Relaxed structures from a DFT study of Cl on O's site in amorphous In-Zn oxide (In:Zn = 1:3)

They can include metastable forms and reference structures, such as a clean host or a free molecule. Learned potentials proposed many of the starting structures, and made any amorphous part.

A periodic cell (ClIn18O80Zn54, charge +1), relaxed in r2SCAN:
153
Lattice="12.3486 0 0 0 12.3486 0 0 0 12.3486" pbc="T T T"
Zn 2.7 0.541 0.062
O 6.081 6.793 0.109
O 7.384 10.816 0.114
In 0.015 11.525 0.194
In 5.853 1.758 0.252
In 11.643 2.228 0.432
O 1.045 7.408 0.44
In 7.109 8.653 0.363
O 4.599 0.029 0.502
O 7.939 1.39 0.552
O 3.116 2.508 0.615
O 11.466 9.77 0.595
O 0.9 0.918 0.968
O 9.006 7.941 1.062
O 0.536 3.971 1.155
Zn 0.018 5.869 1.184
Zn 4.515 6.462 1.202
O 8.129 5.08 1.523
Zn 4.132 3.88 1.56
O 3.415 8.08 1.552
Zn 9.822 4.059 1.727
Zn 9.949 9.601 1.676
O 5.721 2.774 2.13
Zn 1.463 8.296 2.092
Zn 7.108 11.117 2.087
Zn 9.035 1.12 2.242
O 9.061 11.462 2.208
O 10.558 2.312 2.261
In 1.688 2.538 2.358
O 6.633 9.16 2.434
Zn 4.056 12.025 2.35
Zn 6.958 4.104 2.597
Zn 8.989 6.633 2.568
O 0.102 6.841 3.026
In 4.702 8.558 3.127
O 5.922 12.152 3.149
O 2.708 0.826 3.233
O 4.885 6.227 3.201
O 3.274 3.731 3.312
O 10.163 5.143 3.309
O 0.984 9.605 3.354
O 3.843 10.445 3.446
O 11.831 12.272 3.531
Zn 6.528 1.548 3.559
O 10.037 9.32 3.602
Zn 1.275 11.747 3.834
O 8.36 1.789 3.95
Zn 8.049 9.095 3.94
Zn 10.25 11.3 3.901
Zn 11.383 1.733 3.972
O 0.476 3.084 4.091
In 12.141 5.095 4.142
O 8.159 7.206 4.25
Zn 3.755 2.099 4.397
O 7.264 4.584 4.41
Zn 6.425 6.386 4.387
In 11.8 8.424 4.394
Zn 3.539 5.318 4.483
Zn 5.242 11.091 4.682
Zn 2.45 9.492 4.837
Zn 9.197 4.49 4.972
O 3.936 8.207 5.048
O 5.568 1.98 5.201
O 6.763 9.899 5.218
O 1.688 5.375 5.257
O 1.913 11.255 5.604
Zn 8.747 1.523 5.821
O 10.74 1.653 5.831
Zn 1.517 3.462 5.787
O 9.652 11.281 5.753
O 10.965 4.743 5.916
O 0.925 8.598 5.924
O 2.783 2.114 6.05
O 10.45 7.763 6.027
In 6.392 3.701 6.056
Zn 5.46 8.727 6.17
O 4.505 4.616 6.325
O 6.364 6.92 6.287
Zn 8.342 7.462 6.388
Zn 1.487 6.875 6.516
Zn 7.867 10.874 6.517
O 4.716 11.421 6.51
O 8.461 3.414 6.614
Zn 2.937 0.224 6.705
Zn 5.709 0.747 6.737
Zn 10.226 9.52 6.77
Zn 10.915 12.342 6.915
O 7.609 0.437 7.106
Zn 0.963 10.405 7.074
In 11.298 3.11 7.256
Zn 10.709 6.202 7.318
O 8.423 9.247 7.544
Zn 3.577 3.13 7.649
In 4.862 6.319 7.615
O 11.459 10.637 7.715
O 1.018 3.324 7.817
O 4.395 1.399 7.939
O 8.726 6.183 7.871
O 2.825 6.485 7.929
O 0.158 6.448 8.015
O 4.78 8.601 8.023
O 1.693 12.197 8.166
Zn 5.019 10.527 8.251
O 11.218 1.289 8.435
Cl 6.276 3.434 8.626
In 8.649 4.167 8.744
Zn 1.62 5.095 8.72
O 1.503 9.359 8.741
O 10.699 4.379 8.817
Zn 3.037 8.229 8.84
Zn 0.029 8.084 8.895
In 7.605 0.491 9.247
In 0.853 1.45 9.181
O 6.661 10.923 9.28
Zn 7.642 6.797 9.392
Zn 8.237 9.756 9.435
O 3.384 3.945 9.513
O 5.698 6.229 9.565
Zn 4.202 0.924 9.72
Zn 11.034 10.598 9.654
O 8.781 2.161 9.815
O 4.018 11.217 9.799
In 1.964 11.023 9.946
O 9.25 11.535 9.988
Zn 10.418 0.937 10.169
O 11.139 8.716 10.156
O 0.053 11.792 10.416
O 5.987 0.891 10.63
O 2.515 1.314 10.567
Zn 4.936 4.577 10.575
O 1.138 5.192 10.643
O 8.498 5.409 10.6
O 8.023 8.262 10.669
O 0.123 2.692 10.814
In 11.398 4.635 10.758
Zn 5.112 7.598 10.804
O 3.172 7.901 10.771
In 5.627 11.183 11.235
In 2.186 3.416 11.302
Zn 9.419 7.126 11.52
Zn 8.393 2.843 11.614
Zn 2.254 6.45 11.609
O 6.315 3.631 11.682
Zn 11.91 8.227 11.854
O 5.208 9.27 11.857
O 11.077 6.314 12.009
O 10.6 0.483 12.097
Zn 7.271 5.297 12.131
O 2.108 10.831 12.117
O 10.117 3.6 12.157
Zn 8.886 11.981 12.244
O 3.696 5.13 12.328
Zn 3.244 9.252 12.297

A periodic cell (ClIn18O80Zn54, charge +1), relaxed in HSE06:
153
Lattice="12.3486 0 0 0 12.3486 0 0 0 12.3486" pbc="T T T"
Zn 2.686 0.557 0.055
O 6.092 6.806 0.115
O 7.384 10.815 0.108
In 5.894 1.744 0.243
In 0.018 11.523 0.157
In 11.645 2.214 0.436
O 1.036 7.399 0.445
In 7.113 8.661 0.357
O 4.597 0.062 0.491
O 7.957 1.388 0.545
O 3.038 2.533 0.609
O 11.466 9.786 0.583
O 0.881 0.897 0.975
O 8.994 7.931 1.067
O 0.467 3.969 1.213
Zn -0.001 5.877 1.189
Zn 4.523 6.478 1.209
Zn 4.126 3.85 1.539
O 8.137 5.046 1.525
O 3.414 8.095 1.548
Zn 9.843 4.037 1.732
Zn 9.964 9.58 1.679
O 5.723 2.763 2.108
Zn 1.463 8.284 2.095
Zn 7.113 11.11 2.081
Zn 9.037 1.108 2.249
O 9.064 11.452 2.208
O 10.563 2.286 2.261
Zn 4.066 12.053 2.349
In 1.669 2.553 2.357
O 6.627 9.156 2.423
Zn 6.976 4.071 2.614
Zn 8.969 6.606 2.576
O 0.083 6.825 3.049
In 4.696 8.581 3.109
O 5.927 12.147 3.143
O 2.703 0.849 3.22
O 4.88 6.249 3.201
O 3.266 3.736 3.295
O 10.16 5.123 3.32
O 0.977 9.585 3.361
O 3.841 10.459 3.423
Zn 6.51 1.541 3.565
O 10.049 9.309 3.605
O 11.835 12.272 3.612
Zn 1.288 11.76 3.845
O 8.341 1.801 3.94
Zn 8.044 9.081 3.932
Zn 10.254 11.283 3.901
Zn 11.383 1.738 3.99
O 0.477 3.086 4.1
In 12.132 5.079 4.146
O 8.151 7.2 4.255
Zn 3.739 2.121 4.396
O 7.248 4.586 4.416
Zn 6.413 6.386 4.402
In 11.806 8.413 4.398
Zn 3.523 5.325 4.457
Zn 5.235 11.077 4.674
Zn 2.442 9.489 4.829
Zn 9.192 4.489 4.982
O 3.951 8.234 5.022
O 5.562 1.998 5.201
O 1.682 5.374 5.249
O 6.763 9.896 5.212
O 1.932 11.252 5.607
Zn 8.734 1.544 5.818
Zn 1.513 3.462 5.796
O 9.643 11.29 5.752
O 10.719 1.682 5.851
O 10.972 4.737 5.926
O 0.922 8.589 5.923
O 10.455 7.776 6.027
O 2.789 2.123 6.057
In 6.385 3.709 6.057
Zn 5.458 8.721 6.167
O 4.517 4.626 6.336
O 6.356 6.919 6.303
Zn 8.336 7.469 6.409
Zn 1.483 6.866 6.518
Zn 7.862 10.879 6.508
O 4.734 11.428 6.509
O 8.438 3.432 6.616
Zn 2.946 0.229 6.709
Zn 5.71 0.759 6.731
Zn 10.216 9.537 6.761
Zn 10.915 0.003 6.901
O 7.606 0.443 7.112
Zn 0.975 10.402 7.068
In 11.298 3.116 7.275
Zn 10.714 6.211 7.303
O 8.421 9.255 7.543
Zn 3.6 3.134 7.647
In 4.861 6.32 7.622
O 11.47 10.646 7.693
O 1.008 3.323 7.819
O 4.413 1.41 7.945
O 8.734 6.181 7.883
O 2.83 6.483 7.927
O 0.156 6.451 8.022
O 4.779 8.604 8.018
O 1.707 12.209 8.172
Zn 5.02 10.528 8.255
O 11.234 1.293 8.434
Cl 6.287 3.449 8.623
In 8.65 4.173 8.742
Zn 1.611 5.101 8.724
O 1.529 9.37 8.739
O 10.691 4.356 8.843
Zn 3.046 8.22 8.85
Zn 0.05 8.102 8.882
In 7.608 0.482 9.242
In 0.85 1.441 9.183
O 6.662 10.927 9.286
Zn 7.637 6.784 9.406
Zn 8.231 9.754 9.437
O 3.387 3.945 9.516
O 5.69 6.231 9.562
Zn 11.049 10.61 9.632
Zn 4.213 0.916 9.717
O 8.77 2.156 9.799
O 4.023 11.219 9.806
In 1.974 11.031 9.934
O 9.252 11.54 9.975
O 11.17 8.736 10.143
Zn 10.408 0.947 10.157
O 0.069 11.799 10.399
O 6.006 0.879 10.628
O 2.519 1.317 10.553
Zn 4.938 4.578 10.576
O 8.478 5.394 10.611
O 1.144 5.177 10.655
O 8.024 8.256 10.671
O 0.135 2.685 10.822
In 11.411 4.62 10.769
Zn 5.117 7.597 10.818
O 3.178 7.885 10.778
In 5.631 11.187 11.233
In 2.188 3.402 11.262
Zn 9.398 7.092 11.538
Zn 8.411 2.842 11.6
Zn 2.26 6.437 11.633
O 6.311 3.617 11.682
Zn 11.904 8.231 11.851
O 5.217 9.282 11.854
O 11.078 6.309 11.989
O 10.61 0.481 12.08
O 2.107 10.833 12.092
O 10.134 3.588 12.154
Zn 7.25 5.284 12.151
Zn 8.892 11.981 12.236
O 3.718 5.138 12.343
Zn 3.25 9.254 12.281

A periodic cell (In18O81Zn54), relaxed in r2SCAN:
153
Lattice="12.3486 0 0 0 12.3486 0 0 0 12.3486" pbc="T T T"
Zn 2.704 0.573 0.009
O 7.335 10.869 0.123
O 3.472 5.177 0.209
O 6.032 6.849 0.192
In 12.331 11.58 0.153
In 5.796 1.826 0.281
In 7.085 8.709 0.344
In 11.648 2.266 0.396
O 7.901 1.398 0.521
O 1.007 7.432 0.472
O 4.565 0.036 0.558
O 3.161 2.511 0.618
O 11.411 9.834 0.559
O 0.909 0.945 0.95
O 8.981 7.955 1.058
Zn -0.001 5.885 1.211
O 0.445 3.989 1.318
Zn 4.456 6.482 1.254
O 8.114 5.071 1.538
Zn 4.089 3.927 1.629
O 3.398 8.147 1.571
Zn 9.84 4.078 1.698
Zn 9.906 9.645 1.657
O 5.73 2.865 2.122
Zn 1.465 8.284 2.123
Zn 7.067 11.179 2.078
Zn 9.04 1.117 2.165
O 10.557 2.317 2.232
O 9.019 11.465 2.237
In 1.678 2.526 2.366
O 6.606 9.209 2.433
Zn 4.009 12.049 2.38
Zn 8.97 6.641 2.563
Zn 7.053 4.076 2.719
O 0.141 6.823 3.075
In 4.703 8.573 3.145
O 4.858 6.24 3.248
O 5.88 12.177 3.19
O 2.67 0.831 3.314
O 10.193 5.16 3.29
O 0.925 9.608 3.344
O 3.24 3.699 3.365
O 11.776 12.264 3.42
Zn 6.512 1.577 3.531
O 3.79 10.459 3.466
O 10.006 9.303 3.578
Zn 1.196 11.696 3.752
Zn 11.38 1.72 3.937
O 8.349 1.846 3.863
Zn 8.005 9.113 3.935
Zn 10.223 11.286 3.895
In 12.195 5.028 4.136
O 0.52 3.006 4.182
O 8.127 7.221 4.237
Zn 6.407 6.359 4.422
In 11.748 8.387 4.389
Zn 3.742 2.13 4.451
O 7.297 4.587 4.531
Zn 3.561 5.271 4.549
Zn 5.196 11.069 4.696
Zn 2.402 9.476 4.8
Zn 9.229 4.55 4.984
O 3.903 8.24 5.051
O 5.584 2.088 5.157
O 6.707 9.916 5.246
O 1.702 5.293 5.305
O 1.728 11.209 5.57
Zn 8.768 1.524 5.727
O 9.668 11.255 5.749
O 10.765 1.616 5.803
Zn 1.525 3.363 5.911
O 10.978 4.788 5.908
O 0.919 8.529 5.891
O 10.43 7.804 6.035
O 2.94 2.074 6.245
In 6.489 3.682 6.237
Zn 5.414 8.696 6.205
O 4.519 4.59 6.269
O 6.359 6.953 6.297
Zn 8.324 7.505 6.393
Zn 5.659 0.729 6.513
Zn 1.558 6.839 6.499
Zn 7.862 10.9 6.524
O 4.556 11.523 6.506
Zn 2.748 0.144 6.57
O 8.622 3.359 6.658
Zn 10.197 9.538 6.821
O 7.586 0.462 6.947
Zn 10.909 12.343 6.922
Zn 0.891 10.261 7.036
In 11.125 3.129 7.261
Zn 10.721 6.239 7.329
Zn 3.87 3.124 7.645
O 8.384 9.303 7.578
In 4.99 6.167 7.673
O 11.458 10.653 7.744
O 0.894 3.325 7.82
O 8.782 6.316 7.896
O 2.912 6.444 7.916
O 0.192 6.449 7.997
O 4.796 8.691 8.041
O 5.235 1.682 8.15
Zn 5.01 10.587 8.242
O 1.734 12.312 8.188
O 6.459 4.272 8.255
O 11.135 1.313 8.454
Zn 1.616 5.074 8.633
O 1.561 9.349 8.688
In 8.509 4.298 8.753
Zn 3.099 8.185 8.829
O 10.6 4.403 8.85
Zn 0.097 8.057 8.924
In 7.14 0.87 9.033
In 0.764 1.481 9.235
O 6.635 11.14 9.232
O 3.613 3.887 9.447
Zn 7.661 6.963 9.392
Zn 8.187 9.93 9.454
Zn 4.129 1.011 9.58
O 5.745 6.37 9.623
O 8.571 2.232 9.732
Zn 11.034 10.614 9.701
O 3.999 11.333 9.755
In 1.96 11.023 9.895
Zn 5.455 4.308 10.003
Zn 10.158 0.947 10.074
O 9.288 11.482 10.082
O 11.227 8.732 10.151
O 0.088 11.835 10.386
O 2.531 1.408 10.528
O 1.234 5.208 10.569
O 8.433 5.539 10.642
O 5.828 0.976 10.718
In 11.447 4.661 10.726
O 8.039 8.397 10.689
O 3.115 7.948 10.786
O 0.21 2.786 10.859
Zn 5.044 7.591 10.882
In 5.593 11.262 11.23
In 2.382 3.502 11.251
Zn 9.388 7.123 11.544
Zn 8.374 2.87 11.604
O 6.402 3.638 11.573
Zn 2.23 6.486 11.648
O 5.176 9.333 11.826
Zn 11.89 8.256 11.88
O 10.573 0.557 12.03
O 11.091 6.32 11.994
O 10.105 3.624 12.109
O 2.09 10.871 12.079
Zn 8.844 11.999 12.104
Zn 7.19 5.346 12.166
Zn 3.228 9.308 12.309
